Relaxed structures from a DFT study of CH2CCHCCH2 adsorbed on Al-terminated θ-CuAl2(001)

They can include metastable forms and reference structures, such as a clean host or a free molecule. Learned potentials proposed many of the starting structures, and made any amorphous part.

A slab (Al64C5Cu24H5), relaxed in rev-vdW-DF2 with the first 48 atoms held:
98
Lattice="12.0884 0 0 0 12.0884 0 0 0 25" pbc="T T F"
Al 3.979 0.957 6
Al 10.023 0.957 6
Al 0.957 2.065 6
Al 7.001 2.065 6
Al 5.088 3.979 6
Al 11.132 3.979 6
Al 2.065 5.088 6
Al 8.11 5.088 6
Al 3.979 7.001 6
Al 10.023 7.001 6
Al 0.957 8.11 6
Al 7.001 8.11 6
Al 5.088 10.023 6
Al 11.132 10.023 6
Al 2.065 11.132 6
Al 8.11 11.132 6
Cu 0 0 7.218
Cu 6.044 0 7.218
Cu 3.022 3.022 7.218
Cu 9.066 3.022 7.218
Cu 0 6.044 7.218
Cu 6.044 6.044 7.218
Cu 3.022 9.066 7.218
Cu 9.066 9.066 7.218
Al 2.065 0.957 8.435
Al 8.11 0.957 8.435
Al 5.088 2.065 8.435
Al 11.132 2.065 8.435
Al 0.957 3.979 8.435
Al 7.001 3.979 8.435
Al 3.979 5.088 8.435
Al 10.023 5.088 8.435
Al 2.065 7.001 8.435
Al 8.11 7.001 8.435
Al 5.088 8.11 8.435
Al 11.132 8.11 8.435
Al 0.957 10.023 8.435
Al 7.001 10.023 8.435
Al 3.979 11.132 8.435
Al 10.023 11.132 8.435
Cu 0 0 9.653
Cu 6.044 0 9.653
Cu 3.022 3.022 9.653
Cu 9.066 3.022 9.653
Cu 0 6.044 9.653
Cu 6.044 6.044 9.653
Cu 3.022 9.066 9.653
Cu 9.066 9.066 9.653
Al 10.009 0.974 10.821
Al 0.976 2.063 10.838
Al 6.972 2.088 10.776
Al 5.092 3.979 10.801
Al 11.132 3.979 10.848
Al 2.087 5.078 10.823
Al 3.989 6.986 10.807
Al 10.004 6.996 10.805
Al 0.947 8.12 10.827
Al 11.142 10.014 10.832
Al 2.096 11.158 10.791
Al 8.132 11.157 10.761
Al 4.023 0.957 10.945
Al 8.091 5.103 10.852
Al 7.03 8.068 10.931
Al 5.107 9.991 10.855
Cu 6.054 12.075 12.035
Cu 12.059 0.006 12.121
Cu 9.04 3.058 12.132
Cu 12.085 6.035 12.13
Cu 3.019 9.034 12.107
Cu 9.072 9.078 12.121
Cu 3.105 2.979 12.193
Cu 6.072 6.056 12.161
Al 2.103 0.844 13.071
Al 8.056 0.997 13.116
Al 11.155 2.124 13.109
Al 6.775 3.785 13.074
Al 0.966 3.938 13.117
Al 4.004 5.085 13.147
Al 9.874 5.25 13.069
Al 2.112 6.925 13.096
Al 11.169 8.148 13.112
Al 0.949 10.026 13.121
Al 7.056 10.163 13.133
Al 9.934 11.219 13.087
Al 5.03 8.103 13.18
Al 3.896 11 13.258
Al 8.066 7.14 13.489
Al 5.101 1.71 13.627
C 6.186 8.94 14.595
C 5.066 11.207 14.843
C 7.181 7.94 15.137
C 5.991 10.233 15.241
C 5.028 0.506 15.355
H 6.697 7.117 15.692
H 4.057 0.765 15.812
H 7.932 8.406 15.803
H 5.843 0.772 16.052
H 6.654 10.453 16.099

A slab (Al64C5Cu24H5), relaxed in rev-vdW-DF2 with the first 48 atoms held:
98
Lattice="12.0884 0 0 0 12.0884 0 0 0 25" pbc="T T F"
Al 3.979 0.957 6
Al 10.023 0.957 6
Al 0.957 2.065 6
Al 7.001 2.065 6
Al 5.088 3.979 6
Al 11.132 3.979 6
Al 2.065 5.088 6
Al 8.11 5.088 6
Al 3.979 7.001 6
Al 10.023 7.001 6
Al 0.957 8.11 6
Al 7.001 8.11 6
Al 5.088 10.023 6
Al 11.132 10.023 6
Al 2.065 11.132 6
Al 8.11 11.132 6
Cu 0 0 7.218
Cu 6.044 0 7.218
Cu 3.022 3.022 7.218
Cu 9.066 3.022 7.218
Cu 0 6.044 7.218
Cu 6.044 6.044 7.218
Cu 3.022 9.066 7.218
Cu 9.066 9.066 7.218
Al 2.065 0.957 8.435
Al 8.11 0.957 8.435
Al 5.088 2.065 8.435
Al 11.132 2.065 8.435
Al 0.957 3.979 8.435
Al 7.001 3.979 8.435
Al 3.979 5.088 8.435
Al 10.023 5.088 8.435
Al 2.065 7.001 8.435
Al 8.11 7.001 8.435
Al 5.088 8.11 8.435
Al 11.132 8.11 8.435
Al 0.957 10.023 8.435
Al 7.001 10.023 8.435
Al 3.979 11.132 8.435
Al 10.023 11.132 8.435
Cu 0 0 9.653
Cu 6.044 0 9.653
Cu 3.022 3.022 9.653
Cu 9.066 3.022 9.653
Cu 0 6.044 9.653
Cu 6.044 6.044 9.653
Cu 3.022 9.066 9.653
Cu 9.066 9.066 9.653
Al 3.95 0.949 10.819
Al 10.021 0.956 10.788
Al 6.991 2.078 10.815
Al 5.103 3.967 10.807
Al 2.095 5.114 10.759
Al 8.14 5.099 10.817
Al 3.988 7.005 10.823
Al 10.027 6.984 10.819
Al 0.948 8.116 10.831
Al 7.004 8.111 10.839
Al 5.088 10.025 10.846
Al 11.153 10.014 10.827
Al 2.069 11.146 10.808
Al 8.12 11.145 10.819
Al 0.954 2.065 10.934
Al 11.133 3.973 10.937
Cu 0.017 0.004 12.134
Cu 6.037 0.003 12.13
Cu 3.025 3.013 12.085
Cu 9.067 3.039 12.104
Cu 0.009 6.029 12.136
Cu 6.056 6.046 12.123
Cu 3.028 9.071 12.129
Cu 9.075 9.065 12.126
Al 8.135 0.952 13.099
Al 5.096 2.095 13.117
Al 6.968 3.943 13.096
Al 3.978 5.078 13.109
Al 8.231 6.893 13.067
Al 2.123 6.957 13.099
Al 5.128 8.142 13.116
Al 11.171 8.137 13.117
Al 0.949 10.005 13.128
Al 6.977 9.995 13.111
Al 9.993 11.164 13.1
Al 3.836 11.263 13.057
Al 11.026 1.938 13.178
Al 1.088 4.066 13.154
Al 1.978 1.011 13.395
Al 10.097 5.061 13.371
C 11.642 3.115 14.715
C 1.814 2.036 15.11
C 10.645 4.121 15.109
C 0.83 3.1 15.292
H 9.677 3.66 15.367
H 10.97 4.798 15.916
H 3.498 1.051 15.998
C 2.763 1.859 16.061
H 1.018 3.811 16.119
H 2.826 2.5 16.95

A slab (Al64C5Cu24H5), relaxed in rev-vdW-DF2 with the first 48 atoms held:
98
Lattice="12.0884 0 0 0 12.0884 0 0 0 25" pbc="T T F"
Al 3.979 0.957 6
Al 10.023 0.957 6
Al 0.957 2.065 6
Al 7.001 2.065 6
Al 5.088 3.979 6
Al 11.132 3.979 6
Al 2.065 5.088 6
Al 8.11 5.088 6
Al 3.979 7.001 6
Al 10.023 7.001 6
Al 0.957 8.11 6
Al 7.001 8.11 6
Al 5.088 10.023 6
Al 11.132 10.023 6
Al 2.065 11.132 6
Al 8.11 11.132 6
Cu 0 0 7.218
Cu 6.044 0 7.218
Cu 3.022 3.022 7.218
Cu 9.066 3.022 7.218
Cu 0 6.044 7.218
Cu 6.044 6.044 7.218
Cu 3.022 9.066 7.218
Cu 9.066 9.066 7.218
Al 2.065 0.957 8.435
Al 8.11 0.957 8.435
Al 5.088 2.065 8.435
Al 11.132 2.065 8.435
Al 0.957 3.979 8.435
Al 7.001 3.979 8.435
Al 3.979 5.088 8.435
Al 10.023 5.088 8.435
Al 2.065 7.001 8.435
Al 8.11 7.001 8.435
Al 5.088 8.11 8.435
Al 11.132 8.11 8.435
Al 0.957 10.023 8.435
Al 7.001 10.023 8.435
Al 3.979 11.132 8.435
Al 10.023 11.132 8.435
Cu 0 0 9.653
Cu 6.044 0 9.653
Cu 3.022 3.022 9.653
Cu 9.066 3.022 9.653
Cu 0 6.044 9.653
Cu 6.044 6.044 9.653
Cu 3.022 9.066 9.653
Cu 9.066 9.066 9.653
Al 3.983 0.94 10.819
Al 10.033 0.961 10.823
Al 0.961 2.067 10.839
Al 6.992 2.072 10.831
Al 5.109 3.971 10.828
Al 11.132 3.981 10.845
Al 2.076 5.101 10.819
Al 8.114 5.101 10.808
Al 3.977 7.001 10.789
Al 9.994 6.993 10.82
Al 0.948 8.123 10.816
Al 11.147 10.012 10.808
Al 2.096 11.144 10.817
Al 8.14 11.158 10.759
Al 6.999 8.109 10.933
Al 5.088 10.018 10.936
Cu 0.012 0.002 12.123
Cu 3.031 3.021 12.125
Cu 9.072 3.026 12.129
Cu 6.062 6.048 12.135
Cu 12.082 6.048 12.13
Cu 3.025 9.084 12.105
Cu 9.069 9.058 12.086
Cu 6.053 12.074 12.135
Al 2.186 0.85 13.067
Al 8.166 0.913 13.1
Al 5.126 2.092 13.117
Al 11.172 2.098 13.116
Al 0.933 3.951 13.11
Al 6.993 3.96 13.128
Al 3.949 5.12 13.101
Al 9.883 5.216 13.057
Al 2.091 6.996 13.1
Al 11.142 8.142 13.115
Al 0.926 9.989 13.097
Al 7.127 10.107 13.149
Al 10.021 11.123 13.109
Al 4.99 7.99 13.173
Al 8.026 7.054 13.394
Al 4.052 11.107 13.372
C 5.613 9.164 14.711
C 7.864 8.069 15.115
C 4.616 10.174 15.105
C 6.881 9.13 15.305
H 3.655 9.709 15.383
H 4.95 10.854 15.907
H 9.548 7.079 16
C 8.812 7.886 16.066
H 7.068 9.835 16.137
H 8.874 8.523 16.959

A slab (Al64C5Cu24H5), relaxed in rev-vdW-DF2 with the first 48 atoms held:
98
Lattice="12.0884 0 0 0 12.0884 0 0 0 25" pbc="T T F"
Al 3.979 0.957 6
Al 10.023 0.957 6
Al 0.957 2.065 6
Al 7.001 2.065 6
Al 5.088 3.979 6
Al 11.132 3.979 6
Al 2.065 5.088 6
Al 8.11 5.088 6
Al 3.979 7.001 6
Al 10.023 7.001 6
Al 0.957 8.11 6
Al 7.001 8.11 6
Al 5.088 10.023 6
Al 11.132 10.023 6
Al 2.065 11.132 6
Al 8.11 11.132 6
Cu 0 0 7.218
Cu 6.044 0 7.218
Cu 3.022 3.022 7.218
Cu 9.066 3.022 7.218
Cu 0 6.044 7.218
Cu 6.044 6.044 7.218
Cu 3.022 9.066 7.218
Cu 9.066 9.066 7.218
Al 2.065 0.957 8.435
Al 8.11 0.957 8.435
Al 5.088 2.065 8.435
Al 11.132 2.065 8.435
Al 0.957 3.979 8.435
Al 7.001 3.979 8.435
Al 3.979 5.088 8.435
Al 10.023 5.088 8.435
Al 2.065 7.001 8.435
Al 8.11 7.001 8.435
Al 5.088 8.11 8.435
Al 11.132 8.11 8.435
Al 0.957 10.023 8.435
Al 7.001 10.023 8.435
Al 3.979 11.132 8.435
Al 10.023 11.132 8.435
Cu 0 0 9.653
Cu 6.044 0 9.653
Cu 3.022 3.022 9.653
Cu 9.066 3.022 9.653
Cu 0 6.044 9.653
Cu 6.044 6.044 9.653
Cu 3.022 9.066 9.653
Cu 9.066 9.066 9.653
Al 3.95 0.949 10.819
Al 10.021 0.957 10.787
Al 6.99 2.078 10.815
Al 5.102 3.967 10.806
Al 2.094 5.113 10.759
Al 8.139 5.1 10.817
Al 3.988 7.005 10.823
Al 10.027 6.984 10.819
Al 0.947 8.116 10.831
Al 7.004 8.111 10.839
Al 5.088 10.025 10.846
Al 11.153 10.015 10.827
Al 2.069 11.146 10.807
Al 8.12 11.145 10.819
Al 0.953 2.066 10.936
Al 11.133 3.972 10.938
Cu 0.017 0.005 12.134
Cu 6.036 0.003 12.13
Cu 3.024 3.014 12.085
Cu 9.065 3.038 12.103
Cu 0.008 6.029 12.137
Cu 6.056 6.046 12.123
Cu 3.027 9.071 12.129
Cu 9.075 9.065 12.126
Al 8.133 0.951 13.099
Al 5.094 2.095 13.117
Al 6.965 3.942 13.095
Al 3.978 5.077 13.108
Al 8.23 6.893 13.067
Al 2.123 6.958 13.099
Al 5.128 8.142 13.116
Al 11.172 8.139 13.116
Al 0.95 10.007 13.129
Al 6.977 9.995 13.111
Al 9.993 11.163 13.101
Al 3.834 11.265 13.057
Al 11.019 1.934 13.182
Al 1.094 4.072 13.16
Al 1.975 1.013 13.396
Al 10.095 5.059 13.368
C 11.629 3.113 14.719
C 1.807 2.044 15.108
C 10.634 4.117 15.111
C 0.825 3.112 15.282
H 9.661 3.66 15.36
H 10.956 4.795 15.92
H 3.488 1.061 16.004
C 2.754 1.87 16.06
H 1.015 3.827 16.105
H 2.817 2.517 16.946

A slab (Al64C5Cu24H5), relaxed in rev-vdW-DF2 with the first 48 atoms held:
98
Lattice="12.0884 0 0 0 12.0884 0 0 0 25" pbc="T T F"
Al 3.979 0.957 6
Al 10.023 0.957 6
Al 0.957 2.065 6
Al 7.001 2.065 6
Al 5.088 3.979 6
Al 11.132 3.979 6
Al 2.065 5.088 6
Al 8.11 5.088 6
Al 3.979 7.001 6
Al 10.023 7.001 6
Al 0.957 8.11 6
Al 7.001 8.11 6
Al 5.088 10.023 6
Al 11.132 10.023 6
Al 2.065 11.132 6
Al 8.11 11.132 6
Cu 0 0 7.218
Cu 6.044 0 7.218
Cu 3.022 3.022 7.218
Cu 9.066 3.022 7.218
Cu 0 6.044 7.218
Cu 6.044 6.044 7.218
Cu 3.022 9.066 7.218
Cu 9.066 9.066 7.218
Al 2.065 0.957 8.435
Al 8.11 0.957 8.435
Al 5.088 2.065 8.435
Al 11.132 2.065 8.435
Al 0.957 3.979 8.435
Al 7.001 3.979 8.435
Al 3.979 5.088 8.435
Al 10.023 5.088 8.435
Al 2.065 7.001 8.435
Al 8.11 7.001 8.435
Al 5.088 8.11 8.435
Al 11.132 8.11 8.435
Al 0.957 10.023 8.435
Al 7.001 10.023 8.435
Al 3.979 11.132 8.435
Al 10.023 11.132 8.435
Cu 0 0 9.653
Cu 6.044 0 9.653
Cu 3.022 3.022 9.653
Cu 9.066 3.022 9.653
Cu 0 6.044 9.653
Cu 6.044 6.044 9.653
Cu 3.022 9.066 9.653
Cu 9.066 9.066 9.653
Al 6.972 2.08 10.732
Al 10.039 0.975 10.809
Al 11.176 3.94 10.765
Al 5.103 3.986 10.785
Al 2.043 5.051 10.832
Al 3.959 6.952 10.801
Al 0.924 8.141 10.801
Al 5.13 9.982 10.806
Al 2.073 11.162 10.807
Al 8.125 11.164 10.817
Al 3.991 0.968 10.875
Al 0.965 2.095 10.88
Al 8.098 5.088 10.883
Al 9.988 6.972 10.868
Al 7.039 8.065 10.853
Al 11.13 10.068 10.862
Cu 9.017 2.989 11.963
Cu 6.037 0.025 12.131
Cu 12.073 6.034 12.126
Cu 3.025 9.052 12.101
Cu 12.025 0.161 12.233
Cu 3.067 3.013 12.176
Cu 6.121 5.986 12.181
Cu 9.075 9.06 12.171
Al 2.164 0.862 13.09
Al 5.392 2.35 13.057
Al 10.175 4.866 13.091
Al 3.994 5.141 13.104
Al 2.081 7.011 13.095
Al 5.079 8.101 13.087
Al 11.241 8.219 13.078
Al 6.939 10.019 13.09
Al 0.978 10.097 13.131
Al 3.981 11.096 13.12
Al 9.877 11.263 13.103
Al 7.965 1.099 13.197
Al 1.295 4.3 13.431
Al 10.608 1.946 13.466
Al 7.449 4.13 13.507
Al 7.811 7.338 13.48
C 10.972 3.479 14.719
C 8.83 5.004 14.707
C 0.339 3.601 15.095
C 10.101 4.509 15.208
C 8.361 6.372 15.181
H 0.807 2.64 15.369
H 9.149 6.925 15.728
H 7.472 6.317 15.833
H 0.51 4.316 15.921
H 10.584 5.189 15.937
